Relaxed surfaces of ScBr3 (R-3)

Miller indices refer to the conventional cell with roughly a = 6.7 Å, c = 19.3 Å. A slab's termination, or an adsorbate's site, needn't be the most stable one. Unless it was free, the lattice is the bulk crystal's, which may come from another functional.

A (0001) slab (18 Br and 6 Sc atoms), relaxed in r2SCAN+rVV10:
24
Lattice="6.6546 0 0 -3.3273 5.7631 0 0 0 30.4274" pbc="T T F"
Br 4.325 0.004 7.45
Br 1.168 2.016 7.45
Br 4.489 3.743 7.45
Sc 3.327 1.921 8.976
Sc 0 3.842 8.967
Br -1.162 2.02 10.493
Br 2.159 3.747 10.493
Br -0.997 5.759 10.493
Br 4.496 0.095 13.692
Br 1.162 1.822 13.692
Br 4.325 3.846 13.692
Sc 0 0 15.218
Sc 3.327 1.921 15.209
Br 2.166 0.099 16.735
Br 5.486 1.826 16.735
Br 2.33 3.838 16.735
Br 0.997 1.925 19.934
Br -2.159 3.937 19.934
Br 1.162 5.664 19.934
Sc 0 0 21.451
Sc 0 3.842 21.461
Br -0.997 1.917 22.977
Br 2.166 3.941 22.977
Br -1.168 5.668 22.977

A (10-17) slab (30 Br and 10 Sc atoms), relaxed in r2SCAN+rVV10:
40
Lattice="6.6546 0 0 -3.3273 14.8254 0 0 0 29.7896" pbc="T T F"
Br 2.008 1.127 8.382
Br 5.387 2.463 8.877
Br 2.336 4.556 9.831
Br -2.753 12.832 9.804
Sc 0.016 0.375 9.954
Sc 3.296 2.172 10.437
Br -1.172 6.432 10.665
Br 1.052 14.706 11.155
Br 2.159 7.982 11.372
Br 1.164 1.507 11.942
Sc 3.327 5.7 12.009
Br -0.979 9.844 12.256
Br 4.344 3.315 12.578
Sc 0.001 7.457 12.809
Br 2.169 11.663 13.154
Br 1.171 5.156 13.442
Br -1.179 13.213 13.887
Br 4.497 6.708 14.154
Sc 0.004 10.924 14.469
Br 5.645 0.213 14.788
Br 1.01 8.528 15.002
Sc 3.324 12.642 15.32
Br 2.157 2.033 15.636
Br -2.148 10.353 15.902
Br 5.484 3.585 16.347
Br 1.159 11.904 16.635
Sc -0.001 1.284 16.98
Br 2.311 5.427 17.211
Br -2.348 13.723 17.533
Sc 3.328 3.041 17.78
Br -1.164 7.234 17.848
Br 4.496 0.759 18.417
Br 2.276 8.861 18.635
Br 1.172 2.31 19.125
Sc 3.359 6.57 19.353
Sc -0.016 8.366 19.835
Br 4.319 4.185 19.958
Br -0.575 10.735 19.985
Br 1.268 6.279 20.913
Br 4.646 7.615 21.407
